Relaxed crystal structures

FeGa2Ti6O6 (C2/m), relaxed in r2SCAN:
{"group": "C2/m", "cell": {"a": 17.383, "b": 2.964, "c": 7.165, "beta": 106.34}, "sites": [["Ga", "4i", 0.0595, 0, 0.6773], ["Fe", "2a", 0, 0, 0], ["Ti", "4i", 0.209, 0, 0.652], ["Ti", "4i", 0.3382, 0, 0.041], ["Ti", "4i", 0.4249, 0, 0.6346], ["O", "4i", 0.2355, 0, 0.1474], ["O", "4i", 0.3103, 0, 0.5427], ["O", "4i", 0.4152, 0, 0.8888]]}

Sr2FeGaAsO3 (P4/nmm), relaxed in r2SCAN:
{"group": "P4/nmm", "origin": 2, "cell": {"a": 3.892, "c": 16.215}, "sites": [["Sr", "2c", 0.75, 0.75, 0.1955], ["Sr", "2c", 0.75, 0.75, 0.416], ["Ga", "2c", 0.25, 0.25, 0.3177], ["Fe", "2a", 0.75, 0.25, 0], ["As", "2c", 0.25, 0.25, 0.09], ["O", "4f", 0.75, 0.25, 0.2957], ["O", "2c", 0.25, 0.25, 0.4331]]}

Sr2FeGaAsO3 (P4/nmm), relaxed in PBEsol:
{"group": "P4/nmm", "origin": 2, "cell": {"a": 3.851, "c": 15.831}, "sites": [["Sr", "2c", 0.75, 0.75, 0.1897], ["Sr", "2c", 0.75, 0.75, 0.4145], ["Ga", "2c", 0.25, 0.25, 0.3134], ["Fe", "2a", 0.75, 0.25, 0], ["As", "2c", 0.25, 0.25, 0.0816], ["O", "4f", 0.75, 0.25, 0.2905], ["O", "2c", 0.25, 0.25, 0.4324]]}

Sr2GaCrPO3 (P4/nmm), relaxed in r2SCAN:
{"group": "P4/nmm", "origin": 2, "cell": {"a": 3.858, "c": 16.239}, "sites": [["Sr", "2c", 0.75, 0.75, 0.1944], ["Sr", "2c", 0.75, 0.75, 0.416], ["Ga", "2c", 0.25, 0.25, 0.3171], ["Cr", "2a", 0.75, 0.25, 0], ["P", "2c", 0.25, 0.25, 0.0892], ["O", "4f", 0.75, 0.25, 0.2948], ["O", "2c", 0.25, 0.25, 0.4327]]}

Sr8Fe3Ga4CrP4O12 (P-42m), relaxed in r2SCAN:
{"group": "P-42m", "cell": {"a": 5.453, "c": 16.059}, "sites": [["Cr", "1a", 0, 0, 0], ["Fe", "1d", 0.5, 0.5, 0], ["Fe", "2e", 0.5, 0, 0], ["P", "4n", 0.2547, 0.2547, 0.084], ["Sr", "4n", 0.2504, 0.2504, 0.8093], ["Sr", "4n", 0.25, 0.25, 0.585], ["Ga", "4n", 0.25, 0.25, 0.3151], ["O", "4n", 0.2496, 0.2496, 0.432], ["O", "2g", 0, 0, 0.2922], ["O", "2h", 0.5, 0.5, 0.293], ["O", "4m", 0, 0.5, 0.2924]]}

Sr8Co3Ga4CrAs4O12 (P-42m), relaxed in r2SCAN:
{"group": "P-42m", "cell": {"a": 5.487, "c": 16.163}, "sites": [["Cr", "1a", 0, 0, 0], ["Co", "1d", 0.5, 0.5, 0], ["Co", "2e", 0.5, 0, 0], ["As", "4n", 0.2526, 0.2526, 0.0864], ["Sr", "4n", 0.2505, 0.2505, 0.8056], ["Sr", "4n", 0.2499, 0.2499, 0.5842], ["Ga", "4n", 0.2499, 0.2499, 0.3166], ["O", "4n", 0.2496, 0.2496, 0.4326], ["O", "2g", 0, 0, 0.2944], ["O", "2h", 0.5, 0.5, 0.2951], ["O", "4m", 0, 0.5, 0.2943]]}

Sr2CoGaAsO3 (P4/nmm), relaxed in r2SCAN:
{"group": "P4/nmm", "origin": 2, "cell": {"a": 3.871, "c": 15.918}, "sites": [["Sr", "2c", 0.75, 0.75, 0.189], ["Sr", "2c", 0.75, 0.75, 0.4144], ["Ga", "2c", 0.25, 0.25, 0.3137], ["Co", "2a", 0.75, 0.25, 0], ["As", "2c", 0.25, 0.25, 0.0799], ["O", "4f", 0.75, 0.25, 0.291], ["O", "2c", 0.25, 0.25, 0.4315]]}

Sr8Co3MnGa4As4O12 (P-42m), relaxed in r2SCAN:
{"group": "P-42m", "cell": {"a": 5.486, "c": 16.177}, "sites": [["Mn", "1a", 0, 0, 0], ["Co", "1d", 0.5, 0.5, 0], ["Co", "2e", 0.5, 0, 0], ["As", "4n", 0.253, 0.253, 0.0869], ["Sr", "4n", 0.2499, 0.2499, 0.8055], ["Sr", "4n", 0.25, 0.25, 0.5841], ["Ga", "4n", 0.25, 0.25, 0.3168], ["O", "4n", 0.2501, 0.2501, 0.4327], ["O", "2g", 0, 0, 0.295], ["O", "2h", 0.5, 0.5, 0.2947], ["O", "4m", 0, 0.5, 0.2946]]}

Sr8Co3MnGa4As4O12 (P-42m), relaxed in PBEsol:
{"group": "P-42m", "cell": {"a": 5.451, "c": 15.779}, "sites": [["Mn", "1a", 0, 0, 0], ["Co", "1d", 0.5, 0.5, 0], ["Co", "2e", 0.5, 0, 0], ["As", "4n", 0.2475, 0.2475, 0.0801], ["Sr", "4n", 0.2512, 0.2512, 0.8111], ["Sr", "4n", 0.25, 0.25, 0.5857], ["Ga", "4n", 0.2497, 0.2497, 0.3128], ["O", "4n", 0.2497, 0.2497, 0.4322], ["O", "2g", 0, 0, 0.2897], ["O", "2h", 0.5, 0.5, 0.2904], ["O", "4m", 0, 0.5, 0.2896]]}

Sr12Co5MnGa6As6O18 (C222), relaxed in r2SCAN:
{"group": "C222", "cell": {"a": 5.485, "b": 16.479, "c": 16.092}, "sites": [["Mn", "2a", 0, 0, 0], ["Co", "2b", 0, 0.5, 0], ["Co", "4g", 0, 0.1652, 0], ["Co", "4g", 0, 0.335, 0], ["As", "8l", 0.2528, 0.0842, 0.0881], ["As", "4k", 0.25, 0.25, 0.9208], ["Sr", "8l", 0.2496, 0.083, 0.8063], ["Sr", "4k", 0.25, 0.25, 0.1916], ["Sr", "8l", 0.25, 0.0833, 0.5845], ["Sr", "4k", 0.25, 0.25, 0.4153], ["Ga", "8l", 0.2501, 0.0835, 0.3158], ["Ga", "4k", 0.25, 0.25, 0.6839], ["O", "8l", 0.2504, 0.0839, 0.4323], ["O", "4k", 0.25, 0.25, 0.5676], ["O", "4i", 0, 0, 0.2949], ["O", "4j", 0, 0.5, 0.2944], ["O", "8l", 0.0001, 0.1669, 0.2932], ["O", "8l", -0.0003, 0.3331, 0.2932]]}

Ca8Co3MnGa4As4O12 (P-42m), relaxed in r2SCAN:
{"group": "P-42m", "cell": {"a": 5.378, "c": 15.311}, "sites": [["Mn", "1a", 0, 0, 0], ["Co", "1d", 0.5, 0.5, 0], ["Co", "2e", 0.5, 0, 0], ["As", "4n", 0.2521, 0.2521, 0.0939], ["Ca", "4n", 0.2496, 0.2496, 0.8015], ["Ca", "4n", 0.251, 0.251, 0.5825], ["Ga", "4n", 0.2501, 0.2501, 0.3155], ["O", "4n", 0.2517, 0.2517, 0.4375], ["O", "2g", 0, 0, 0.2943], ["O", "2h", 0.5, 0.5, 0.2927], ["O", "4m", 0, 0.5, 0.293]]}

Sr12Co4MnGa6RhAs6O18 (C222), relaxed in PBEsol:
{"group": "C222", "cell": {"a": 5.472, "b": 16.376, "c": 15.785}, "sites": [["Mn", "2a", 0, 0, 0], ["Rh", "2b", 0, 0.5, 0], ["Co", "4g", 0, 0.1687, 0], ["Co", "4g", 0, 0.3326, 0], ["As", "8l", 0.2382, 0.0859, 0.083], ["As", "4k", 0.25, 0.25, 0.9197], ["Sr", "8l", 0.2533, 0.0833, 0.8103], ["Sr", "4k", 0.25, 0.25, 0.1895], ["Sr", "8l", 0.2503, 0.0833, 0.5856], ["Sr", "4k", 0.25, 0.25, 0.4143], ["Ga", "8l", 0.249, 0.0834, 0.3131], ["Ga", "4k", 0.25, 0.25, 0.6867], ["O", "8l", 0.2495, 0.0832, 0.4323], ["O", "4k", 0.25, 0.25, 0.5676], ["O", "4i", 0, 0, 0.2902], ["O", "4j", 0, 0.5, 0.2903], ["O", "8l", -0.0013, 0.1666, 0.29], ["O", "8l", 0.0012, 0.3332, 0.2906]]}

Sr12Co4MnGa6IrAs6O18 (C222), relaxed in r2SCAN:
{"group": "C222", "cell": {"a": 5.49, "b": 16.459, "c": 16.052}, "sites": [["Mn", "2a", 0, 0, 0], ["Ir", "2b", 0, 0.5, 0], ["Co", "4g", 0, 0.1685, 0], ["Co", "4g", 0, 0.3327, 0], ["As", "8l", 0.2483, 0.0893, 0.0862], ["As", "4k", 0.25, 0.25, 0.9198], ["Sr", "8l", 0.2517, 0.0835, 0.8079], ["Sr", "4k", 0.25, 0.25, 0.1928], ["Sr", "8l", 0.25, 0.0832, 0.5848], ["Sr", "4k", 0.25, 0.25, 0.4152], ["Ga", "8l", 0.2497, 0.0833, 0.3152], ["Ga", "4k", 0.25, 0.25, 0.6841], ["O", "8l", 0.2496, 0.0831, 0.432], ["O", "4k", 0.25, 0.25, 0.5675], ["O", "4i", 0, 0, 0.2928], ["O", "4j", 0, 0.5, 0.2926], ["O", "8l", -0.0006, 0.1667, 0.2929], ["O", "8l", -0.0001, 0.3332, 0.2937]]}

Sr4CoFeGa2As2O6 (P-4m2), relaxed in r2SCAN:
{"group": "P-4m2", "cell": {"a": 3.879, "c": 16.248}, "sites": [["Fe", "1a", 0, 0, 0], ["Co", "1b", 0.5, 0.5, 0], ["As", "2g", 0, 0.5, 0.0897], ["Sr", "2g", 0, 0.5, 0.8044], ["Sr", "2g", 0, 0.5, 0.5838], ["Ga", "2g", 0, 0.5, 0.3177], ["O", "2g", 0, 0.5, 0.433], ["O", "2e", 0, 0, 0.2959], ["O", "2f", 0.5, 0.5, 0.2955]]}

Sr12Co5FeGa6As6O18 (C222), relaxed in r2SCAN:
{"group": "C222", "cell": {"a": 5.477, "b": 16.445, "c": 16.071}, "sites": [["Fe", "2a", 0, 0, 0], ["Co", "2b", 0, 0.5, 0], ["Co", "4g", 0, 0.1659, 0], ["Co", "4g", 0, 0.3337, 0], ["As", "8l", 0.25, 0.0831, 0.085], ["As", "4k", 0.25, 0.25, 0.9173], ["Sr", "8l", 0.2501, 0.0833, 0.8072], ["Sr", "4k", 0.25, 0.25, 0.1915], ["Sr", "8l", 0.2501, 0.0835, 0.5847], ["Sr", "4k", 0.25, 0.25, 0.4152], ["Ga", "8l", 0.2499, 0.0834, 0.3157], ["Ga", "4k", 0.25, 0.25, 0.6849], ["O", "8l", 0.2503, 0.0837, 0.4324], ["O", "4k", 0.25, 0.25, 0.5681], ["O", "4i", 0, 0, 0.2941], ["O", "4j", 0, 0.5, 0.2936], ["O", "8l", 0.0003, 0.1667, 0.2929], ["O", "8l", 0.0006, 0.3333, 0.2928]]}

Sr12Co5FeGa6As6O18 (C222), relaxed in PBEsol:
{"group": "C222", "cell": {"a": 5.453, "b": 16.322, "c": 15.757}, "sites": [["Fe", "2a", 0, 0, 0], ["Co", "2b", 0, 0.5, 0], ["Co", "4g", 0, 0.167, 0], ["Co", "4g", 0, 0.3335, 0], ["As", "8l", 0.248, 0.0829, 0.0801], ["As", "4k", 0.25, 0.25, 0.9203], ["Sr", "8l", 0.2506, 0.0834, 0.8117], ["Sr", "4k", 0.25, 0.25, 0.1879], ["Sr", "8l", 0.2501, 0.0833, 0.5858], ["Sr", "4k", 0.25, 0.25, 0.4141], ["Ga", "8l", 0.2498, 0.0834, 0.3126], ["Ga", "4k", 0.25, 0.25, 0.6874], ["O", "8l", 0.2499, 0.0834, 0.4321], ["O", "4k", 0.25, 0.25, 0.5679], ["O", "4i", 0, 0, 0.2896], ["O", "4j", 0, 0.5, 0.2895], ["O", "8l", -0.0003, 0.1667, 0.2893], ["O", "8l", 0.0004, 0.3333, 0.2894]]}
